Orthorhombic Hf2Zr10AlGaSb4 from first principles

This crystal was modelled from Hf6GaSb2 (P-62m; itself a constructed crystal) by replacing 83.3% of the Hf by Zr in an ordered pattern, then replacing 50% of the Ga by Al in an ordered pattern.

Method
Structure relaxed by r2SCAN in our DFT code. Relaxed separately: the hybrid HSE06 (our DFT code) and PBEsol (our DFT code).

Computing times, on virtual CPUs of a shared AMD EPYC server
Method | k-points | One run
r2SCAN (our DFT code) | 5×5×5 | 3 min on 2 CPUs
r2SCAN (VASP) | 5×5×5 | not given
PBEsol (our DFT code) | 5×5×5 | 2.6 min on 1 CPU
r2SCAN+D3(BJ)-ATM (our DFT code) | 5×5×5 | 1.8 min on 2 CPUs
HSE12 (our DFT code) | 5×5×5 | 1.7 min on 16 CPUs
HSE06 (our DFT code) | 5×5×5 | 1.7 min on 16 CPUs
One run is the wall time to compute the 18-atom cell from scratch, at fixed geometry with those k-points, plus any analysis of its bands, orbitals and charges, which differs between methods.

HSE06 tends to make a metal's bands too wide and its moments too large, so a GGA is often nearer to measurement. The density of states is a broadened average over interpolated bands, and can be 20% or more from the value at the Fermi level itself. The k-mesh alone can make changes of about 3% in the density of states, so its trend here is hardly resolved.

Structure
The crystal is orthorhombic (Imm2). Its primitive cell in extended XYZ format, in Å:
18
Lattice="0 0 7.5968 -7.9142 0 0 -3.9571 -6.5866 3.7984" pbc="T T T"
Al 0 0 7.592
Ga -3.957 0 7.589
Sb -9.894 -4.403 7.599
Sb -5.935 -4.403 7.599
Sb -5.937 -2.184 3.801
Sb -1.978 -2.184 3.801
Zr -7.914 -2.634 6.076
Zr -3.957 -2.654 6.067
Zr 0 0 3.057
Zr -3.957 0 3.067
Zr -3.957 -3.953 9.875
Zr -7.914 -3.932 2.268
Zr -5.953 -4.978 4.715
Zr -9.875 -4.978 4.715
Zr -1.996 -1.609 8.514
Zr -5.918 -1.609 8.514
Hf -5.915 0 5.753
Hf -1.999 0 5.753

Stability
At 0 K, PBEsol finds no imaginary vibration at the zone centre.

Properties
Method | Formation energy (eV/atom) | Volume per atom (Å³) | Density of states within 0.4 eV of E_F (states/eV per atom)
r2SCAN | −0.701 | 22.00 | 0.41
HSE06 | −0.735 | 21.81 | 0.31
PBEsol | −0.651 | 21.33 | 0.48

It has no band gap in r2SCAN, and the states at the Fermi level are mainly Zr d. It has none in HSE12 or HSE06 either.